Relaxed crystal structures

ScPtP (Pnma), relaxed in r2SCAN+rVV10:
{"group": "Pnma", "cell": {"a": 6.624, "b": 3.824, "c": 7.403}, "sites": [["Sc", "4c", 0.0315, 0.25, 0.1813], ["Pt", "4c", 0.1539, 0.25, 0.5607], ["P", "4c", 0.2437, 0.25, 0.8745]]}

ScPtP (P63mc), relaxed in r2SCAN+rVV10:
{"group": "P6_3mc", "cell": {"a": 4.011, "c": 7.218}, "sites": [["Sc", "2a", 0, 0, 0], ["Pt", "2b", "1/3", "2/3", 0.7639], ["P", "2b", "1/3", "2/3", 0.2292]]}

ScZnGa (P63mc), relaxed in r2SCAN+rVV10:
{"group": "P6_3mc", "cell": {"a": 4.239, "c": 6.62}, "sites": [["Sc", "2a", 0, 0, 0], ["Zn", "2b", "1/3", "2/3", 0.7948], ["Ga", "2b", "1/3", "2/3", 0.2132]]}

ScCuAs2 (P4/nmm), relaxed in r2SCAN+rVV10:
{"group": "P4/nmm", "origin": 2, "cell": {"a": 3.747, "c": 9.507}, "sites": [["Sc", "2c", 0.25, 0.25, 0.2327], ["Cu", "2b", 0.75, 0.25, 0.5], ["As", "2a", 0.75, 0.25, 0], ["As", "2c", 0.25, 0.25, 0.6705]]}

ScCuP2 (P4/nmm), relaxed in r2SCAN+rVV10:
{"group": "P4/nmm", "origin": 2, "cell": {"a": 3.57, "c": 9.327}, "sites": [["Sc", "2c", 0.25, 0.25, 0.2271], ["Cu", "2b", 0.75, 0.25, 0.5], ["P", "2a", 0.75, 0.25, 0], ["P", "2c", 0.25, 0.25, 0.6672]]}

ScZnGeP (P4/nmm), relaxed in PBEsol:
{"group": "P4/nmm", "origin": 2, "cell": {"a": 3.683, "c": 9.447}, "sites": [["Sc", "2c", 0.25, 0.25, 0.2313], ["Zn", "2b", 0.75, 0.25, 0.5], ["Ge", "2a", 0.75, 0.25, 0], ["P", "2c", 0.25, 0.25, 0.6863]]}

LiSc2Cu3P4 (P3m1), relaxed in r2SCAN+rVV10:
{"group": "P3m1", "cell": {"a": 3.799, "c": 12.385}, "sites": [["Sc", "1a", 0, 0, 0], ["Sc", "1a", 0, 0, 0.5028], ["P", "1b", "1/3", "2/3", 0.128], ["Cu", "1c", "2/3", "1/3", 0.1832], ["Cu", "1b", "1/3", "2/3", 0.3183], ["P", "1c", "2/3", "1/3", 0.3729], ["P", "1b", "1/3", "2/3", 0.6204], ["Li", "1c", "2/3", "1/3", 0.688], ["Cu", "1b", "1/3", "2/3", 0.8164], ["P", "1c", "2/3", "1/3", 0.8799]]}

KSc2Cu3P4 (P3m1), relaxed in r2SCAN+rVV10:
{"group": "P3m1", "cell": {"a": 3.827, "c": 14.295}, "sites": [["Sc", "1a", 0, 0, 0], ["Sc", "1a", 0, 0, 0.4294], ["P", "1b", "1/3", "2/3", 0.1032], ["Cu", "1c", "2/3", "1/3", 0.1505], ["Cu", "1b", "1/3", "2/3", 0.2668], ["P", "1c", "2/3", "1/3", 0.3157], ["P", "1b", "1/3", "2/3", 0.5289], ["K", "1a", 0, 0, 0.6936], ["Cu", "1b", "1/3", "2/3", 0.8786], ["P", "1c", "2/3", "1/3", 0.877]]}

ScCuAs2 (P4/nmm), relaxed in PBEsol:
{"group": "P4/nmm", "origin": 2, "cell": {"a": 3.747, "c": 9.304}, "sites": [["Sc", "2c", 0.25, 0.25, 0.2338], ["Cu", "2b", 0.75, 0.25, 0.5], ["As", "2a", 0.75, 0.25, 0], ["As", "2c", 0.25, 0.25, 0.6728]]}

ScAgSb2 (P4/nmm), relaxed in PBEsol:
{"group": "P4/nmm", "origin": 2, "cell": {"a": 4.207, "c": 9.84}, "sites": [["Sc", "2c", 0.25, 0.25, 0.2331], ["Ag", "2b", 0.75, 0.25, 0.5], ["Sb", "2a", 0.75, 0.25, 0], ["Sb", "2c", 0.25, 0.25, 0.6948]]}

ZnSc2Te5 (P3m1), relaxed in PBEsol:
{"group": "P3m1", "cell": {"a": 3.981, "c": 16.721}, "sites": [["Sc", "1a", 0, 0, 0], ["Te", "1c", "2/3", "1/3", 0.1021], ["Te", "1b", "1/3", "2/3", 0.2792], ["Sc", "1a", 0, 0, 0.3816], ["Te", "1c", "2/3", "1/3", 0.4856], ["Zn", "1c", "2/3", "1/3", 0.6412], ["Te", "1a", 0, 0, 0.7135], ["Te", "1b", "1/3", "2/3", 0.897]]}

ScCuAsP (P4/nmm), relaxed in r2SCAN+rVV10:
{"group": "P4/nmm", "origin": 2, "cell": {"a": 3.681, "c": 9.33}, "sites": [["Sc", "2c", 0.25, 0.25, 0.2394], ["Cu", "2b", 0.75, 0.25, 0.5], ["As", "2a", 0.75, 0.25, 0], ["P", "2c", 0.25, 0.25, 0.6632]]}

Sc2Pt2Sn (P4/mbm), relaxed in r2SCAN+rVV10:
{"group": "P4/mbm", "cell": {"a": 7.532, "c": 3.314}, "sites": [["Sc", "4h", 0.1657, 0.6657, 0.5], ["Pt", "4g", 0.3687, 0.8687, 0], ["Sn", "2a", 0, 0, 0]]}

Sc2Ni2Sn (P4/mbm), relaxed in r2SCAN+rVV10:
{"group": "P4/mbm", "cell": {"a": 7.043, "c": 3.357}, "sites": [["Sc", "4h", 0.1695, 0.6695, 0.5], ["Ni", "4g", 0.3762, 0.8762, 0], ["Sn", "2a", 0, 0, 0]]}
